Relaxed structures from a DFT study of the aqueous cleavage of the Si-O bond of Si(CH3)3-OSiH3 (a cluster model of a low-k organosilicate) by acid hydrolysis with H3O⁺; 3 further explicit waters

They can include metastable forms and fragments. Learned potentials proposed many of the starting structures.

The reactants' complex (3 C, 21 H, 5 O and 2 Si atoms, charge +1, singlet), relaxed in B3LYP-D4 in a continuum of water:
31
pbc="F F F"
C -0.717 1.349 -0.494
Si -0.635 0.814 1.284
C -2.003 -0.371 1.714
C -0.581 2.264 2.451
O 0.829 -0.039 1.459
Si 1.942 -0.166 2.688
O 1.933 -0.033 -2.616
O -0.533 -0.585 -3.735
O 1.402 -1.544 -0.643
O -0.782 -2.377 -1.643
H -1.63 1.944 -0.665
H -0.747 0.481 -1.169
H 0.153 1.969 -0.764
H -1.989 -1.246 1.045
H -1.904 -0.728 2.752
H -2.985 0.12 1.613
H 0.256 2.94 2.215
H -0.48 1.938 3.5
H -1.518 2.841 2.371
H 1.267 -0.564 3.946
H 2.915 -1.203 2.278
H 2.632 1.13 2.887
H 1.999 0.903 -2.367
H 1.689 -0.895 -1.4
H 1.075 -0.116 -3.1
H -0.539 -0.913 -4.649
H -1.183 0.136 -3.722
H 0.514 -1.955 -0.985
H 1.188 -0.986 0.164
H -0.799 -1.814 -2.454
H -0.768 -3.294 -1.958

The products' complex (3 C, 21 H, 5 O and 2 Si atoms, charge +1, singlet), relaxed in B3LYP-D4 in a continuum of water:
31
pbc="F F F"
C -1.439 -2.926 -0.935
Si -1.32 -1.15 -0.394
C -0.484 -0.961 1.256
C -2.973 -0.297 -0.455
O 0.641 2.054 -0.659
Si -0.37 3.252 -0.099
O 2.38 -1.12 -1.127
O 2.525 0.365 2.74
O -0.264 -0.339 -1.467
O 2.81 0.976 0.254
H -1.852 -3.001 -1.955
H -2.103 -3.49 -0.259
H -0.449 -3.41 -0.926
H -0.375 0.1 1.528
H 0.516 -1.423 1.247
H -1.081 -1.454 2.041
H -3.68 -0.781 0.239
H -2.887 0.764 -0.167
H -3.406 -0.345 -1.468
H -1.184 2.761 1.04
H -1.272 3.71 -1.182
H 0.515 4.352 0.342
H 1.447 -0.919 -1.379
H 2.877 -1.155 -1.96
H 2.695 0.75 1.246
H 1.611 0.074 2.898
H 2.659 1.114 3.343
H 0.254 1.208 -1.016
H -0.52 -0.315 -2.404
H 1.995 1.509 -0.035
H 2.732 0.097 -0.287

An intermediate (3 C, 21 H, 5 O and 2 Si atoms, charge +1, singlet), relaxed in B3LYP-D4 in a continuum of water:
31
pbc="F F F"
C 0.918 -0.987 0.909
Si -0.451 -0.794 -0.352
C -0.627 0.665 -1.508
C -1.851 -2.024 -0.356
O -1.443 0.357 1.15
Si -2.5 -0.047 2.383
O 2.781 -0.323 -1.922
O 2.389 1.977 -0.312
O 0.119 2.424 1.327
O 0.626 -1.774 -1.68
H 1.331 -0.011 1.2
H 1.742 -1.618 0.547
H 0.503 -1.452 1.816
H -1.346 1.411 -1.145
H -0.975 0.298 -2.487
H 0.341 1.162 -1.668
H -1.777 -2.708 -1.215
H -2.822 -1.509 -0.418
H -1.845 -2.637 0.56
H -3.844 -0.262 1.804
H -2.517 1.079 3.345
H -2.036 -1.288 3.042
H 2.674 0.47 -1.345
H -0.883 1.2 1.255
H 3.581 -0.766 -1.599
H -0.296 3.238 1.002
H 2.422 2.718 -0.94
H 3.171 2.103 0.249
H 0.904 2.285 0.747
H 1.5 -1.28 -1.836
H 0.216 -1.908 -2.552
